Relaxed structures: R-3c RhF3(0001) on I4122 CdAs2(100)

2 cells of RhF3(0001) on 1 of CdAs2(100), with [11-20] along [001]; the film is strained by −2.8% and −4.5% in the plane and +4.7% along its normal. The learned potential PET-MAD placed the film on the substrate, for up to three pairs of terminations. DFT then relaxed up to 6 Å on each side of the interface, with the rest of the substrate held and the rest of the film rigid, and the same atoms of each slab alone.

The interface (24 As, 12 Cd, 60 F and 20 Rh atoms), relaxed in r2SCAN+rVV10:
116
Lattice="4.7008 0 0 0 7.9968 0 0 0 60.48" pbc="T T F"
Cd 0.081 0.507 7.069
As 1.991 2.208 7.158
As 0.592 3.607 8.596
As 2.851 0.548 8.769
As 4.163 2.097 10.165
Cd 2.3 4.062 10.584
Cd 1.089 0.09 10.847
As 4.107 5.995 11.208
As 0.588 4.482 12.706
As 2.938 7.513 12.706
As 1.763 5.998 14.221
Cd 0 0 14.705
Cd 3.526 3.998 14.705
As 1.763 1.999 15.189
As 2.938 0.484 16.705
As 0.588 3.514 16.705
As 4.113 1.999 18.22
Cd 1.175 0 18.704
Cd 2.35 3.998 18.704
As 4.113 5.998 19.188
As 0.588 4.482 20.703
As 2.938 7.513 20.703
As 1.763 5.998 22.218
Cd 0 0 22.702
Cd 3.526 3.998 22.702
As 1.763 1.999 23.186
As 2.938 0.484 24.701
As 0.588 3.514 24.701
As 4.016 2.068 26.167
Cd 2.404 4.249 26.446
As 4.205 6.094 26.992
Cd 0.975 1.15 28.009
As 0.48 4.459 28.579
As 3.158 7.6 28.645
As 1.28 6.408 29.83
Cd 3.282 3.501 30.097
Rh 4.647 0.158 30.313
F 3.831 1.804 31.438
F 1.609 3.056 31.406
F 1.534 5.778 31.568
F 1.514 0.459 31.714
F 3.883 4.561 31.838
F 3.762 7.201 31.994
Rh 2.345 1.838 32.812
Rh 0.017 5.86 32.993
F 0.792 1.812 34.009
F 3.172 3.216 34.002
F 3.184 0.606 34.116
F 0.932 4.475 34.056
F 0.795 7.264 34.136
F 3.179 5.784 34.172
Rh 0.038 3.171 35.225
Rh 2.39 7.216 35.278
F 1.615 0.6 36.432
F 3.891 1.851 36.422
F 1.617 3.143 36.412
F 3.98 4.542 36.43
F 1.553 5.865 36.437
F 3.977 7.132 36.439
Rh 0.037 0.52 37.604
Rh 2.387 4.518 37.604
F 3.166 0.475 38.788
F 0.804 1.899 38.787
F 3.221 3.175 38.776
F 0.815 4.473 38.788
F 3.154 5.897 38.787
F 0.871 7.173 38.776
Rh 2.389 1.853 39.967
Rh 0.039 5.851 39.967
F 3.977 1.806 41.14
F 1.607 3.231 41.14
F 1.627 5.804 41.14
F 3.958 7.229 41.14
F 1.555 0.529 41.155
F 3.906 4.527 41.155
Rh 0.037 3.185 42.329
Rh 2.387 7.184 42.329
F 3.154 0.566 43.511
F 0.871 1.842 43.5
F 3.166 3.14 43.513
F 0.804 4.564 43.511
F 3.221 5.84 43.5
F 0.815 7.139 43.513
Rh 0.039 0.52 44.691
Rh 2.389 4.518 44.691
F 1.627 0.473 45.864
F 3.958 1.898 45.864
F 1.555 3.194 45.879
F 3.977 4.471 45.864
F 1.607 5.896 45.864
F 3.906 7.193 45.879
Rh 2.387 1.852 47.053
Rh 0.037 5.851 47.053
F 3.221 0.509 48.224
F 0.815 1.808 48.237
F 3.154 3.232 48.236
F 0.871 4.507 48.224
F 3.166 5.806 48.237
F 0.804 7.23 48.236
Rh 0.025 3.179 49.425
Rh 2.407 7.189 49.415
F 1.658 0.68 50.442
F 1.672 3.19 50.475
F 3.923 1.819 50.622
F 4.011 7.17 50.556
F 3.956 4.505 50.675
F 1.576 5.899 50.66
Rh 0.245 0.583 51.778
Rh 2.328 4.429 51.852
F 0.933 1.981 52.745
F 3.069 3.064 52.869
F 0.705 4.603 52.946
F 1.469 7.514 52.897
Rh 4.585 6.404 53.162
F 3.765 0.231 53.316
F 2.907 5.499 53.39

The strained slab of R-3c RhF3(0001) alone (60 F and 20 Rh atoms), relaxed in r2SCAN+rVV10:
80
Lattice="4.7008 0 0 0 7.9968 0 0 0 35.84" pbc="T T F"
F 1.832 0.796 6.931
F 0.964 6.08 6.885
Rh 0.141 7.903 7.063
F 4.065 1.704 7.359
F 1.67 3.266 7.367
F 3.244 6.807 7.36
F 3.8 4.392 7.548
Rh 2.428 1.925 8.416
Rh 4.515 5.8 8.475
F 3.193 0.473 9.615
F 0.801 1.871 9.57
F 0.856 4.582 9.617
F 0.752 7.202 9.687
F 3.085 3.178 9.78
F 3.142 5.689 9.855
Rh 0.047 3.205 10.822
Rh 2.352 7.183 10.857
F 1.592 0.605 11.984
F 3.919 1.862 11.999
F 1.633 3.156 11.997
F 3.941 7.147 12.025
F 4.002 4.546 12.065
F 1.518 5.876 12.06
Rh 0.034 0.524 13.194
Rh 2.385 4.522 13.194
F 3.163 0.479 14.378
F 0.801 1.903 14.377
F 3.218 3.179 14.365
F 0.812 4.478 14.378
F 3.152 5.901 14.377
F 0.868 7.177 14.365
Rh 2.386 1.857 15.556
Rh 0.036 5.855 15.556
F 1.553 0.533 16.744
F 3.974 1.81 16.729
F 1.605 3.235 16.729
F 3.903 4.531 16.744
F 1.624 5.808 16.729
F 3.955 7.233 16.729
Rh 0.034 3.189 17.918
Rh 2.385 7.188 17.918
F 3.152 0.57 19.101
F 0.868 1.846 19.09
F 3.163 3.145 19.102
F 0.801 4.569 19.101
F 3.218 5.844 19.09
F 0.812 7.143 19.102
Rh 0.036 0.524 20.28
Rh 2.386 4.522 20.28
F 1.624 0.477 21.453
F 3.955 1.902 21.453
F 1.553 3.199 21.468
F 3.974 4.475 21.453
F 1.605 5.9 21.453
F 3.903 7.197 21.468
Rh 2.385 1.857 22.642
Rh 0.034 5.855 22.642
F 3.218 0.513 23.814
F 0.812 1.812 23.826
F 3.152 3.236 23.825
F 0.868 4.511 23.814
F 3.163 5.81 23.826
F 0.801 7.234 23.825
Rh 0.022 3.183 25.015
Rh 2.404 7.194 25.005
F 1.655 0.684 26.032
F 1.669 3.194 26.064
F 4.008 7.174 26.146
F 3.921 1.823 26.211
F 1.573 5.903 26.249
F 3.953 4.509 26.265
Rh 0.243 0.587 27.368
Rh 2.325 4.433 27.441
F 0.931 1.985 28.334
F 3.066 3.068 28.458
F 0.703 4.607 28.536
F 1.466 7.518 28.486
Rh 4.583 6.408 28.752
F 3.762 0.235 28.906
F 2.905 5.503 28.979
